Relaxed structures: Fm-3m LaS(100) on R-3m CaCN2(01-12)

6 cells of LaS(100) on 5 of CaCN2(01-12), with [01-3] along [4-3-11]; the film is strained by −1.2% and −3.3% in the plane and +0.9% along its normal. The learned potential PET-MAD placed the film on the substrate, for up to three pairs of terminations. DFT then relaxed up to 6 Å on each side of the interface, with the rest of the substrate held and the rest of the film rigid, and the same atoms of each slab alone.

The interface (35 C, 35 Ca, 24 La, 70 N and 24 S atoms), relaxed in r2SCAN+rVV10:
188
Lattice="-7.3338 5.3789 0 -3.6669 -10.7578 0 0 0 43.2" pbc="T T F"
N -5.499 -9.076 6.524
N -9.165 -3.698 6.524
N -5.499 -3.697 6.524
N -1.832 -3.697 6.524
N -5.499 1.681 6.524
C -9.165 -4.857 6.888
C -5.498 -4.857 6.888
C -1.831 -4.857 6.888
C -5.498 0.521 6.888
C -1.831 0.521 6.888
Ca -7.33 -7.609 6.966
Ca -3.664 -7.609 6.966
Ca -7.33 -2.231 6.966
Ca -3.664 -2.231 6.966
Ca -7.33 3.148 6.966
N -9.164 -6.034 7.279
N -5.497 -6.034 7.279
N -9.164 -0.655 7.279
N -5.497 -0.655 7.279
N -1.83 -0.655 7.279
N -7.334 -7.792 9.366
N -3.667 -7.792 9.366
N -7.334 -2.413 9.366
N -3.667 -2.413 9.366
N -7.334 2.966 9.366
C -3.667 -8.927 9.826
Ca -9.166 -6.234 9.785
Ca -5.499 -6.234 9.785
C -7.334 -3.548 9.826
C -3.667 -3.548 9.826
Ca -9.165 -0.855 9.785
Ca -5.499 -0.855 9.785
Ca -1.832 -0.855 9.785
C -7.334 1.831 9.826
C -3.667 1.831 9.826
N -3.666 -10.062 10.288
N -7.333 -4.683 10.288
N -3.666 -4.683 10.288
N -7.333 0.696 10.288
N -3.666 0.696 10.288
N -9.167 -6.558 12.246
N -5.5 -6.558 12.246
N -9.167 -1.179 12.246
N -5.5 -1.179 12.246
N -1.833 -1.179 12.246
Ca -3.667 -10.379 12.73
C -5.5 -7.689 12.73
Ca -7.334 -5 12.73
Ca -3.667 -5 12.73
C -9.167 -2.31 12.73
C -5.5 -2.31 12.73
C -1.834 -2.31 12.73
Ca -7.334 0.379 12.73
Ca -3.667 0.379 12.73
C -5.5 3.069 12.73
N -5.5 -8.82 13.214
N -9.167 -3.441 13.214
N -5.5 -3.441 13.214
N -1.834 -3.441 13.214
N -5.5 1.938 13.214
N -3.667 -10.687 15.165
N -7.334 -5.308 15.165
N -3.667 -5.308 15.165
N -7.334 0.071 15.165
N -3.667 0.071 15.165
Ca -5.5 -9.129 15.649
C -7.334 -6.439 15.649
C -3.667 -6.439 15.649
Ca -9.167 -3.75 15.649
Ca -5.5 -3.75 15.649
Ca -1.834 -3.75 15.649
C -7.334 -1.06 15.649
C -3.667 -1.06 15.649
Ca -5.5 1.629 15.649
C -7.334 4.319 15.649
N -7.334 -7.57 16.133
N -3.667 -7.57 16.133
N -7.334 -2.191 16.133
N -3.667 -2.191 16.133
N -7.334 3.188 16.133
N -9.167 -4.058 18.084
N -5.5 -4.058 18.084
N -1.833 -4.058 18.084
N -5.5 1.321 18.084
N -1.833 1.321 18.084
Ca -7.334 -7.879 18.569
Ca -3.667 -7.879 18.569
C -9.167 -5.189 18.569
C -5.5 -5.189 18.569
C -1.834 -5.189 18.569
Ca -7.334 -2.5 18.569
Ca -3.667 -2.5 18.569
C -5.5 0.19 18.569
C -1.833 0.19 18.569
Ca -7.334 2.879 18.569
N -9.167 -6.32 19.053
N -5.5 -6.32 19.053
N -9.167 -0.941 19.053
N -5.5 -0.941 19.053
N -1.833 -0.941 19.053
N -3.63 -8.12 20.989
N -7.34 -2.812 21.044
N -3.666 -2.829 20.993
N -7.32 2.606 21.015
N -3.683 2.639 20.983
C -3.664 -9.287 21.36
Ca -9.15 -6.555 21.444
Ca -5.495 -1.241 21.439
C -3.673 1.47 21.354
C -7.295 -3.941 21.53
C -3.694 -3.941 21.512
Ca -1.849 -1.267 21.462
C -7.311 1.467 21.472
Ca -5.485 -6.678 21.562
Ca -9.159 -1.207 21.55
N -3.694 -10.451 21.74
N -3.665 0.31 21.744
N -7.302 0.33 21.934
N -7.26 -5.069 22.017
N -3.713 -5.047 22.047
N -5.499 -8.74 23.74
N -5.298 -1.261 23.835
N -9.308 -6.617 23.86
N -9.134 -1.341 24.023
N -1.915 -1.334 24.047
Ca -3.809 -10.449 24.126
Ca -3.6 0.425 24.155
C -5.411 -7.642 24.261
C -5.575 -2.361 24.313
C -5.518 2.996 24.282
C -9.274 -2.498 24.42
C -1.728 -2.493 24.433
Ca -7.154 0.17 24.35
Ca -7.453 -5.147 24.501
Ca -3.644 -4.866 24.484
N -5.343 -6.491 24.714
N -5.38 1.861 24.721
N -9.4 -3.659 24.81
N -1.57 -3.65 24.8
N -5.842 -3.453 24.791
S -5.729 -9.198 27.171
S -5.769 -0.189 27.247
S -7.581 -5.557 27.331
S -3.897 -3.803 27.368
La -4.841 2.47 27.401
S -7.504 3.576 27.365
La -4.862 -6.506 27.49
La -10.224 -4.468 27.516
La -6.614 -2.864 27.459
S -9.36 -1.791 27.467
La -8.485 0.896 27.548
La -2.968 -1.101 27.562
La -5.729 -9.105 30.273
La -7.557 -5.512 30.343
La -5.714 -0.136 30.292
S -4.811 -6.412 30.399
S -10.309 -4.612 30.399
La -3.894 -3.722 30.364
S -6.642 -2.82 30.384
La -9.391 -1.922 30.39
S -2.97 -1.029 30.401
S -8.463 0.763 30.42
S -4.808 2.559 30.353
La -7.551 3.464 30.362
S -5.724 -9.093 33.328
La -4.804 -6.406 33.334
S -7.557 -5.507 33.328
La -10.305 -4.613 33.334
S -3.89 -3.714 33.328
La -6.638 -2.82 33.334
S -9.391 -1.921 33.328
La -2.971 -1.027 33.334
S -5.724 -0.128 33.328
La -8.471 0.766 33.334
La -4.804 2.559 33.334
S -7.557 3.458 33.328
La -5.722 -9.095 36.157
La -7.555 -5.509 36.157
La -3.889 -3.716 36.157
La -9.389 -1.923 36.157
La -5.722 -0.13 36.157
La -7.555 3.456 36.157
S -4.805 -6.404 36.417
S -10.305 -4.611 36.417
S -6.638 -2.818 36.417
S -2.971 -1.025 36.417
S -8.472 0.768 36.417
S -4.805 2.561 36.417

The strained slab of Fm-3m LaS(100) alone (24 La and 24 S atoms), relaxed in r2SCAN+rVV10:
48
Lattice="-7.3338 5.3789 0 -3.6669 -10.7578 0 0 0 22.4" pbc="T T F"
S -5.679 -9.037 6.628
S -7.513 -5.451 6.628
S -3.846 -3.658 6.628
S -9.346 -1.865 6.628
S -5.679 -0.072 6.628
S -7.513 3.514 6.628
La -4.763 -6.348 6.89
La -10.263 -4.555 6.89
La -6.596 -2.762 6.89
La -2.929 -0.969 6.89
La -8.43 0.824 6.89
La -4.763 2.617 6.89
La -5.68 -9.037 9.668
S -4.763 -6.348 9.739
La -7.513 -5.452 9.668
S -10.263 -4.555 9.739
La -3.846 -3.659 9.668
S -6.596 -2.762 9.739
La -9.346 -1.866 9.668
S -2.929 -0.969 9.739
La -5.679 -0.073 9.668
S -8.43 0.824 9.739
S -4.763 2.617 9.739
La -7.513 3.513 9.668
S -5.681 -9.037 12.662
La -4.761 -6.349 12.669
S -7.514 -5.451 12.662
La -10.262 -4.556 12.669
S -3.847 -3.658 12.662
La -6.595 -2.764 12.669
S -9.348 -1.865 12.662
La -2.928 -0.971 12.669
S -5.681 -0.072 12.662
La -8.428 0.822 12.669
La -4.761 2.615 12.669
S -7.514 3.514 12.662
La -5.679 -9.038 15.492
La -7.512 -5.452 15.492
La -3.845 -3.659 15.492
La -9.346 -1.867 15.492
La -5.679 -0.074 15.492
La -7.512 3.512 15.492
S -4.762 -6.348 15.751
S -10.262 -4.555 15.751
S -6.595 -2.762 15.751
S -2.928 -0.969 15.751
S -8.429 0.824 15.751
S -4.762 2.617 15.751
